Relaxed structures from a DFT study of AlMe3 adsorbed on GaN(0001), with NH2 on three in four of the top Ga atoms and NH3 on the rest

They can include metastable forms and reference structures, such as a clean host or a free molecule. Learned potentials proposed many of the starting structures, and made any amorphous part.

A slab (AlC3Ga48H45N60), relaxed in r2SCAN+rVV10 with the first 57 atoms held:
157
Lattice="11.0056 0 0 -5.5028 9.5311 0 0 0 33" pbc="T T F"
H 1.828 0.011 5
H -0.904 1.588 5
H 1.828 3.165 5
H 7.331 3.188 5
H 4.598 4.766 5
H 7.33 6.342 5
H 1.827 6.365 5
H -0.904 7.942 5
H 1.828 9.52 5
N 7.339 0.003 6.02
N 4.586 1.588 5.954
N 10.085 1.588 6.02
N 1.836 3.18 6.02
N 7.339 3.174 6.02
N -0.917 4.766 5.954
N 4.582 4.766 6.02
N -3.667 6.357 6.02
N 1.836 6.351 6.02
N -0.921 7.942 6.02
N 4.586 7.943 5.954
N -3.667 9.528 6.02
Ga 3.708 0.068 6.603
Ga 0.917 1.588 6.64
Ga 6.341 1.589 6.604
Ga 3.708 3.109 6.603
Ga -1.795 3.245 6.604
Ga 0.839 4.766 6.603
Ga 6.42 4.766 6.64
Ga -1.795 6.286 6.603
Ga 3.708 6.422 6.603
Ga 0.917 7.943 6.64
Ga 6.342 7.943 6.603
Ga 3.708 9.463 6.604
N 3.668 0 8.56
N 9.171 0 8.56
N 0.917 1.589 8.56
N 6.42 1.589 8.56
N -1.834 3.177 8.56
N 3.668 3.177 8.56
N 0.917 4.766 8.56
N 6.42 4.766 8.56
N -1.834 6.354 8.56
N 3.668 6.354 8.56
N -4.586 7.943 8.56
N 0.917 7.943 8.56
Ga 1.834 0 9.198
Ga 7.337 0 9.198
Ga -0.917 1.589 9.198
Ga 4.586 1.589 9.198
Ga 1.834 3.177 9.198
Ga 7.337 3.177 9.198
Ga -0.917 4.766 9.198
Ga 4.586 4.766 9.198
Ga -3.668 6.354 9.198
Ga 1.834 6.354 9.198
Ga -0.917 7.943 9.198
Ga 4.586 7.943 9.198
N 1.835 0.005 11.146
N -0.909 1.587 11.137
N 4.585 1.589 11.149
N 1.833 3.174 11.14
N 7.337 3.184 11.135
N -0.916 4.768 11.148
N 4.59 4.76 11.139
N 1.829 6.357 11.139
N 7.334 6.353 11.142
N -0.917 7.941 11.142
N 4.587 7.942 11.14
N 1.828 9.529 11.134
Ga 9.165 0.002 11.773
Ga 0.919 1.591 11.804
Ga 6.428 1.594 11.781
Ga 3.664 3.18 11.793
Ga 9.17 3.171 11.777
Ga 0.923 4.763 11.783
Ga 6.421 4.766 11.804
Ga 3.668 6.348 11.774
Ga -1.84 6.358 11.791
Ga -4.583 7.945 11.787
Ga 0.914 7.945 11.8
Ga -1.832 9.527 11.793
N 9.161 0.003 13.706
N 0.922 1.594 13.748
N 6.434 1.601 13.72
N 3.654 3.18 13.744
N 9.173 3.166 13.716
N 0.925 4.76 13.735
N 6.421 4.768 13.742
N 3.667 6.345 13.707
N -1.845 6.353 13.742
N 0.911 7.947 13.734
N -4.587 7.952 13.736
N -1.826 9.524 13.746
Ga 4.598 1.592 14.302
Ga -0.917 4.756 14.286
Ga 4.57 7.942 14.288
Ga 1.84 0.004 14.392
Ga 7.333 0.001 14.388
Ga 10.089 1.578 14.38
Ga 1.819 3.183 14.41
Ga 7.346 3.189 14.398
Ga 4.586 4.771 14.397
Ga 1.841 6.364 14.384
Ga 7.319 6.357 14.406
Ga -0.909 7.928 14.411
N 7.214 0.075 16.298
N 1.975 0.17 16.285
N 10.117 1.404 16.271
N 4.795 1.641 16.282
N 7.51 3.324 16.304
N -0.919 4.71 16.277
N 4.654 4.666 16.303
N 7.118 6.438 16.302
N 1.92 6.49 16.267
N -0.853 7.734 16.309
N 4.458 7.945 16.272
N 2.002 3.091 16.402
H 5.667 1.11 16.513
H 2.09 2.051 16.452
H 2.973 3.411 16.472
H 3.553 7.492 16.521
H 4.887 2.631 16.565
H -1.819 4.264 16.557
H 5.446 5.252 16.579
H -0.833 5.67 16.628
H 1.009 6.821 16.589
H 4.483 8.931 16.58
H 8.066 0.475 16.682
H -0.015 1.716 16.679
H 9.429 1.986 16.737
H 7.488 2.41 16.747
H 6.692 3.791 16.687
H -0.149 4.158 16.651
H -3.672 7.354 16.675
H 5.236 7.405 16.659
H -1.752 7.537 16.731
H 1.708 8.659 16.67
H -2.78 9.153 16.692
H 4.007 1.252 16.795
H 3.868 5.108 16.769
H 2.037 5.609 16.755
H -0.415 8.48 16.838
H 1.145 0.04 16.85
H 7.614 5.747 16.853
Al 1.711 3.269 18.463
H -0.962 3.133 18.668
H 3.133 1.063 18.827
H 2.874 5.655 18.833
H 1.124 5.837 18.85
H -0.259 1.536 18.906
H 4.185 2.483 18.928
C -0.073 2.606 19.031
C 3.177 2.112 19.143
C 1.938 5.142 19.075
H -0.059 2.78 20.116
H 3.097 2.091 20.236
H 1.94 5.03 20.168

A slab (AlC3Ga48H45N60), relaxed in r2SCAN+rVV10 with the first 57 atoms held:
157
Lattice="11.0056 0 0 -5.5028 9.5311 0 0 0 33" pbc="T T F"
H 1.828 0.011 5
H -0.904 1.588 5
H 1.828 3.165 5
H 7.331 3.188 5
H 4.598 4.766 5
H 7.33 6.342 5
H 1.827 6.365 5
H -0.904 7.942 5
H 1.828 9.52 5
N 7.339 0.003 6.02
N 4.586 1.588 5.954
N 10.085 1.588 6.02
N 1.836 3.18 6.02
N 7.339 3.174 6.02
N -0.917 4.766 5.954
N 4.582 4.766 6.02
N -3.667 6.357 6.02
N 1.836 6.351 6.02
N -0.921 7.942 6.02
N 4.586 7.943 5.954
N -3.667 9.528 6.02
Ga 3.708 0.068 6.603
Ga 0.917 1.588 6.64
Ga 6.341 1.589 6.604
Ga 3.708 3.109 6.603
Ga -1.795 3.245 6.604
Ga 0.839 4.766 6.603
Ga 6.42 4.766 6.64
Ga -1.795 6.286 6.603
Ga 3.708 6.422 6.603
Ga 0.917 7.943 6.64
Ga 6.342 7.943 6.603
Ga 3.708 9.463 6.604
N 3.668 0 8.56
N 9.171 0 8.56
N 0.917 1.589 8.56
N 6.42 1.589 8.56
N -1.834 3.177 8.56
N 3.668 3.177 8.56
N 0.917 4.766 8.56
N 6.42 4.766 8.56
N -1.834 6.354 8.56
N 3.668 6.354 8.56
N -4.586 7.943 8.56
N 0.917 7.943 8.56
Ga 1.834 0 9.198
Ga 7.337 0 9.198
Ga -0.917 1.589 9.198
Ga 4.586 1.589 9.198
Ga 1.834 3.177 9.198
Ga 7.337 3.177 9.198
Ga -0.917 4.766 9.198
Ga 4.586 4.766 9.198
Ga -3.668 6.354 9.198
Ga 1.834 6.354 9.198
Ga -0.917 7.943 9.198
Ga 4.586 7.943 9.198
N 1.837 0.003 11.144
N -0.912 1.585 11.137
N 4.586 1.587 11.147
N 1.831 3.172 11.136
N 7.337 3.183 11.138
N -0.919 4.766 11.146
N 4.592 4.764 11.136
N 1.832 6.361 11.137
N 7.333 6.354 11.144
N -0.915 7.94 11.145
N 4.587 7.944 11.146
N 1.828 9.529 11.137
Ga 9.163 0.003 11.782
Ga 0.917 1.587 11.802
Ga 6.427 1.593 11.784
Ga 3.665 3.182 11.778
Ga 9.171 3.168 11.78
Ga 0.923 4.767 11.776
Ga 6.42 4.766 11.803
Ga 3.667 6.348 11.777
Ga -1.84 6.356 11.791
Ga -4.582 7.947 11.792
Ga 0.916 7.944 11.804
Ga -1.833 9.526 11.793
N 9.155 0.003 13.722
N 0.918 1.585 13.74
N 6.433 1.601 13.726
N 3.662 3.185 13.717
N 9.176 3.161 13.722
N 0.927 4.768 13.716
N 6.421 4.767 13.742
N -1.845 6.348 13.745
N 3.666 6.344 13.715
N 0.915 7.945 13.743
N -4.585 7.956 13.744
N -1.824 9.524 13.747
Ga 4.592 1.602 14.29
Ga -0.908 4.753 14.279
Ga 4.571 7.941 14.289
Ga 1.845 0.014 14.408
Ga 7.324 0.003 14.403
Ga 10.094 1.572 14.394
Ga 1.831 3.178 14.391
Ga 7.347 3.19 14.397
Ga 4.585 4.762 14.395
Ga 1.839 6.356 14.391
Ga 7.318 6.357 14.403
Ga -0.909 7.926 14.405
N 7.173 0.073 16.316
N 1.988 0.167 16.31
N 10.119 1.402 16.302
N 4.648 1.698 16.28
N 1.71 3.196 16.302
N 7.502 3.295 16.311
N -0.858 4.653 16.293
N 4.63 4.66 16.306
N 1.901 6.448 16.299
N 7.113 6.405 16.3
N -0.862 7.707 16.306
N 4.458 7.939 16.278
H 4.697 2.704 16.54
H 0.003 4.11 16.525
H 3.56 7.484 16.538
H 5.487 1.18 16.59
H 1.839 2.221 16.587
H -1.745 4.176 16.557
H 5.417 5.253 16.584
H -0.793 5.619 16.633
H 0.992 6.823 16.582
H 4.492 8.925 16.59
H 8.027 0.452 16.718
H 3.789 1.289 16.656
H -0.059 1.865 16.668
H 9.359 1.93 16.721
H 7.407 2.366 16.714
H 2.512 3.665 16.713
H 6.696 3.791 16.682
H 3.83 5.13 16.719
H 1.91 5.525 16.721
H -3.689 7.309 16.706
H 5.237 7.396 16.657
H -1.768 7.469 16.691
H 1.648 8.655 16.68
H -2.855 9.045 16.713
H 1.118 0.096 16.827
H 7.622 5.708 16.831
H -0.488 8.484 16.84
H -2.097 6.754 18.918
H 1.598 4.321 19.014
H 1.104 6.02 19.022
H -0.665 1.903 19.14
H 8.626 2.337 19.084
H 7.668 5.497 19.101
Al -0.95 4.475 19.372
C -1.419 2.584 19.543
C 0.918 5.042 19.474
C -2.359 5.835 19.451
H 1.217 5.125 20.526
H -2.493 6.127 20.5
H 9.489 2.342 20.609
